Relaxed crystal structures

K2NpF8 (I4/mmm), relaxed in r2SCAN:
{"group": "I4/mmm", "cell": {"a": 6.282, "c": 10.773}, "sites": [["K", "4d", 0, 0.5, 0.25], ["Np", "2a", 0, 0, 0], ["F", "16m", 0.1943, 0.1943, 0.1134]]}

KFeF4 (Cmcm), relaxed in r2SCAN:
{"group": "Cmcm", "cell": {"a": 3.937, "b": 12.09, "c": 7.66}, "sites": [["K", "4c", 0, 0.7285, 0.25], ["Fe", "4a", 0, 0, 0], ["F", "4b", 0.5, 0, 0], ["F", "4c", 0, 0.963, 0.25], ["F", "8f", 0, 0.152, 0.0502]]}

K3Fe2F7 (I4/mmm), relaxed in r2SCAN:
{"group": "I4/mmm", "cell": {"a": 4.067, "c": 21.559}, "sites": [["K", "2b", 0, 0, 0.5], ["K", "4e", 0, 0, 0.3141], ["Fe", "4e", 0, 0, 0.0971], ["F", "2a", 0, 0, 0], ["F", "8g", 0, 0.5, 0.0957], ["F", "4e", 0, 0, 0.1936]]}

KFe2F7 (I4/mmm), relaxed in r2SCAN:
{"group": "I4/mmm", "cell": {"a": 3.92, "c": 15.734}, "sites": [["K", "2b", 0, 0, 0.5], ["Fe", "4e", 0, 0, 0.1373], ["F", "2a", 0, 0, 0], ["F", "8g", 0, 0.5, 0.1169], ["F", "4e", 0, 0, 0.2494]]}

KAlF4 (P4/mmm), relaxed in r2SCAN:
{"group": "P4/mmm", "cell": {"a": 3.575, "c": 12.898}, "sites": [["K", "2h", 0.5, 0.5, 0.3749], ["Al", "2g", 0, 0, 0.1399], ["F", "1a", 0, 0, 0], ["F", "4i", 0, 0.5, 0.1386], ["F", "2g", 0, 0, 0.2773], ["F", "1b", 0, 0, 0.5]]}

K2(BF4)F (P-421m), relaxed in r2SCAN:
{"group": "P-42_1m", "cell": {"a": 5.313, "c": 10.061}, "sites": [["K", "4d", 0, 0, 0.1567], ["B", "2c", 0, 0.5, 0.3867], ["F", "2c", 0, 0.5, 0.9555], ["F", "4e", 0.1507, 0.6507, 0.2959], ["F", "4e", 0.3457, 0.8457, 0.5437]]}
